Relaxed structures: CoPTe

Films of CoPTe with (001) faces were cut to different thicknesses. Each has the bulk's composition, and bare surfaces. Indices refer to the conventional cell of the ordered crystal (P213). The in-plane lattice was held at the bulk's, and all atoms relaxed.

The (001) surface of CoPTe (P213), 5.8 Å film, relaxed in r2SCAN (VASP):
12
Lattice="5.8289 0 0 0 5.8289 0 0 0 17.365" pbc="T T F"
Te 0.684 3.588 6.449
P 3.49 2.325 6.836
Co 1.645 1.405 7.367
Co 4.302 4.203 7.509
Te 5.14 0.689 7.746
P 2.225 5.095 7.855
P 5.14 3.648 9.51
Te 2.226 2.225 9.619
Co 1.387 4.54 9.856
Co 4.56 1.509 9.998
P 0.575 0.589 10.529
Te 3.599 5.156 10.916

The (001) surface of CoPTe (P213), 5.8 Å film, relaxed in PBEsol (VASP):
12
Lattice="5.765 0 0 0 5.765 0 0 0 17.365" pbc="T T F"
Te 0.659 3.5 6.47
P 3.438 2.299 6.884
Co 1.621 1.361 7.378
Co 4.255 4.143 7.529
Te 5.098 0.645 7.765
P 2.224 5.035 7.847
P 5.107 3.613 9.518
Te 2.215 2.237 9.6
Co 1.373 4.504 9.836
Co 4.503 1.522 9.987
P 0.555 0.584 10.481
Te 3.542 5.147 10.895

The (001) surface of CoPTe (P213), 8.6 Å film, relaxed in r2SCAN (VASP):
18
Lattice="5.8289 0 0 0 5.8289 0 0 0 20.2477" pbc="T T F"
Te 0.559 3.582 6.412
P 3.392 2.324 6.786
Co 1.529 1.374 7.28
Co 4.2 4.201 7.515
Te 5.04 0.706 7.809
P 2.082 5.071 7.88
Te 2.197 2.19 9.447
P 5.128 3.627 9.436
Co 1.316 4.464 10.014
Co 4.513 1.549 10.234
P 0.701 0.712 10.812
Te 3.632 5.104 10.801
P 3.747 2.157 12.368
Te 0.789 3.62 12.439
Co 1.629 1.287 12.733
Co 4.3 4.288 12.968
P 2.437 5.239 13.462
Te 5.27 0.667 13.836

The (001) surface of CoPTe (P213), 8.6 Å film, relaxed in PBEsol (VASP):
18
Lattice="5.765 0 0 0 5.765 0 0 0 20.2477" pbc="T T F"
Te 0.484 3.509 6.452
P 3.301 2.321 6.826
Co 1.467 1.34 7.291
Co 4.106 4.161 7.579
Te 4.957 0.69 7.856
P 2.029 5.027 7.906
Te 2.187 2.187 9.439
P 5.093 3.573 9.444
Co 1.293 4.429 10.012
Co 4.472 1.546 10.236
P 0.672 0.691 10.803
Te 3.578 5.07 10.809
P 3.736 2.144 12.341
Te 0.808 3.572 12.392
Co 1.659 1.278 12.669
Co 4.298 4.223 12.957
P 2.464 5.204 13.422
Te 5.281 0.626 13.796

The (001) surface of CoPTe (P213), 11.5 Å film, relaxed in r2SCAN (VASP):
24
Lattice="5.8289 0 0 0 5.8289 0 0 0 23.1304" pbc="T T F"
Te 0.623 3.611 6.383
P 3.458 2.331 6.747
Co 1.588 1.395 7.255
Co 4.26 4.221 7.468
Te 5.095 0.725 7.808
P 2.146 5.093 7.861
Te 2.245 2.203 9.418
P 5.162 3.667 9.406
Co 1.376 4.49 9.988
Co 4.546 1.57 10.221
P 0.788 0.737 10.818
Te 3.688 5.108 10.828
P 3.702 2.177 12.313
Te 0.773 3.636 12.303
Co 1.631 1.344 12.91
Co 4.29 4.254 13.142
Te 5.159 0.712 13.713
P 2.248 5.076 13.724
Te 2.181 2.189 15.322
P 5.06 3.651 15.269
Co 1.345 4.522 15.663
Co 4.502 1.519 15.876
P 0.543 0.584 16.383
Te 3.537 5.133 16.747

The (001) surface of CoPTe (P213), 11.5 Å film, relaxed in PBEsol (VASP):
24
Lattice="5.765 0 0 0 5.765 0 0 0 23.1304" pbc="T T F"
Te 0.573 3.522 6.439
P 3.391 2.313 6.814
Co 1.549 1.351 7.284
Co 4.191 4.169 7.536
Te 5.039 0.695 7.881
P 2.12 5.036 7.901
Te 2.252 2.193 9.427
P 5.142 3.61 9.428
Co 1.372 4.446 10.001
Co 4.525 1.56 10.253
P 0.787 0.714 10.837
Te 3.65 5.064 10.85
P 3.669 2.169 12.294
Te 0.767 3.584 12.281
Co 1.642 1.323 12.877
Co 4.254 4.202 13.13
Te 5.134 0.69 13.704
P 2.26 5.037 13.702
Te 2.156 2.188 15.249
P 5.003 3.612 15.229
Co 1.308 4.478 15.594
Co 4.431 1.531 15.847
P 0.509 0.57 16.317
Te 3.456 5.125 16.691
